Relaxed point defects in Hf2Al4C5 (R-3m)

Each is one defect in a periodic cell, named by the atoms that it adds and removes. Nearby atoms may have rearranged, and its site needn't be the most stable one. Unless it was free, the lattice is the bulk crystal's, which may come from another functional.

One interstitial Si atom (Al28C35Hf14Si), relaxed in r2SCAN with the lattice free:
78
Lattice="-8.3035 -2.8764 0 14.9463 -2.8764 0 24.9105 -4.794 13.6945" pbc="T T T"
C -4.98 -2.88 0.019
C -1.659 -2.872 0.028
C 1.661 -2.877 0.019
C 4.981 -2.88 0.019
C 8.304 -2.879 0.021
C 11.631 -2.884 0.028
C 14.94 -2.882 0.028
Hf 0.011 -3.841 1.322
Hf 3.32 -3.833 1.314
Hf 6.641 -3.827 1.322
Hf 9.957 -3.845 1.322
Hf 13.286 -3.838 1.341
Hf 1.667 -0.962 1.314
Hf 4.979 -0.966 1.314
C 1.652 -4.783 2.749
C 8.321 -4.796 2.749
C 3.322 -1.92 2.744
C 6.636 -1.935 2.749
C 4.979 -4.793 2.831
C 11.624 -4.801 2.831
C 14.952 -4.795 2.831
Al 9.949 -5.792 3.595
Al 13.289 -5.816 3.562
Al 16.646 -5.751 3.595
Al 6.694 -5.722 3.562
Al 8.304 -2.879 3.583
Al 11.571 -2.851 3.562
Al 4.959 -2.848 3.595
C 13.287 -5.801 5.544
C 6.682 -5.732 5.544
Al 4.981 -4.82 5.515
Al 11.647 -4.787 5.515
Al 14.928 -4.783 5.515
C 8.304 -2.879 5.532
C 11.585 -2.857 5.544
C 10.017 -5.766 5.579
C 19.894 -5.795 5.579
C 16.59 -5.705 5.579
Al 16.538 -7.611 5.793
Al 21.571 -4.888 5.793
Al 8.393 -4.768 5.793
Al 18.268 -4.797 5.916
Al 13.279 -5.949 7.552
Al 6.815 -5.665 7.552
Al 26.408 -5.652 7.552
Al 19.898 -5.848 7.726
Al 23.25 -5.756 7.731
Al 10.061 -5.736 7.726
Al 16.543 -5.682 7.726
C 23.356 -7.659 8.087
C 16.543 -7.588 8.087
C 21.548 -4.895 8.087
C 18.268 -4.797 8.089
C 19.934 -7.849 8.212
C 11.775 -4.705 8.212
C 14.792 -4.713 8.212
Si 28.232 -6.714 8.658
Al 23.255 -7.667 10.066
Al 18.268 -4.797 10.066
Al 21.592 -4.804 10.066
Al 24.903 -4.795 10.066
Al 26.495 -7.717 10.226
Al 19.929 -7.585 10.226
Al 15.023 -4.841 10.226
C 21.601 -8.625 10.975
C 24.886 -8.648 10.962
C 28.233 -8.645 10.975
C 16.634 -5.769 10.962
C 23.25 -5.756 10.955
C 19.928 -5.726 10.962
C 26.56 -5.749 10.975
Hf 29.889 -9.607 12.405
Hf 18.249 -6.708 12.404
Hf 21.606 -6.71 12.405
Hf 24.899 -6.702 12.405
Hf 28.232 -6.714 12.398
Hf 31.569 -6.7 12.404
Hf 34.88 -6.734 12.404
